Relaxed structures: HgAl2Po4

One point defect at a time was put into HgAl2Po4: Al vacancy (site 1 of 2); Hg vacancy. The perfect cell has 35 atoms. In each cell the atoms and the lattice relaxed.

A neutral Al vacancy (site 1 of 2) in HgAl2Po4 (I-4), 35-atom cell, relaxed in r2SCAN:
{"group": "I-4", "cell": {"a": 14.27, "c": 11.959}, "sites": [["Al", "2c", 0, 0.5, 0.25], ["Al", "8g", 0.099, 0.8017, 0.7427], ["Al", "8g", 0.0994, 0.2964, 0.0005], ["Hg", "2a", 0, 0, 0], ["Hg", "8g", 0.1054, 0.2976, 0.5072], ["Po", "8g", 0.0381, 0.6465, 0.8569], ["Po", "8g", 0.0414, 0.1601, 0.1456], ["Po", "8g", 0.0453, 0.1288, 0.6163], ["Po", "8g", 0.0602, 0.6557, 0.3638], ["Po", "8g", 0.2359, 0.2382, 0.8545]]}

A neutral Al vacancy (site 1 of 2) in HgAl2Po4 (I-4), 35-atom cell, relaxed in PBEsol:
{"group": "I-4", "cell": {"a": 14.008, "c": 11.815}, "sites": [["Al", "2c", 0, 0.5, 0.25], ["Al", "8g", 0.0982, 0.8026, 0.7405], ["Al", "8g", 0.0993, 0.2957, 0.0001], ["Hg", "2a", 0, 0, 0], ["Hg", "8g", 0.108, 0.2975, 0.5052], ["Po", "8g", 0.0362, 0.1604, 0.1489], ["Po", "8g", 0.0381, 0.6429, 0.8538], ["Po", "8g", 0.0487, 0.124, 0.6125], ["Po", "8g", 0.0602, 0.6604, 0.3623], ["Po", "8g", 0.233, 0.766, 0.1505]]}

A neutral Hg vacancy in HgAl2Po4 (I-4), 35-atom cell, relaxed in r2SCAN:
{"group": "I-4", "cell": {"a": 14.217, "c": 12.066}, "sites": [["Al", "2b", 0, 0, 0.5], ["Al", "2c", 0, 0.5, 0.25], ["Al", "8g", 0.0975, 0.8039, 0.7579], ["Al", "8g", 0.102, 0.3007, 0.0036], ["Hg", "8g", 0.0987, 0.2993, 0.5011], ["Po", "8g", 0.0369, 0.6412, 0.8611], ["Po", "8g", 0.0457, 0.1448, 0.1134], ["Po", "8g", 0.0597, 0.1368, 0.6436], ["Po", "8g", 0.0605, 0.6607, 0.3538], ["Po", "8g", 0.2415, 0.2475, 0.8579]]}

A neutral Hg vacancy in HgAl2Po4 (I-4), 35-atom cell, relaxed in PBEsol:
{"group": "I-4", "cell": {"a": 13.958, "c": 11.929}, "sites": [["Al", "2b", 0, 0, 0.5], ["Al", "2c", 0, 0.5, 0.25], ["Al", "8g", 0.0963, 0.8051, 0.7595], ["Al", "8g", 0.1022, 0.301, 0.0039], ["Hg", "8g", 0.0975, 0.2988, 0.5012], ["Po", "8g", 0.0365, 0.6368, 0.8587], ["Po", "8g", 0.0404, 0.1411, 0.11], ["Po", "8g", 0.0613, 0.6659, 0.3498], ["Po", "8g", 0.0653, 0.1356, 0.6468], ["Po", "8g", 0.2418, 0.2445, 0.8551]]}
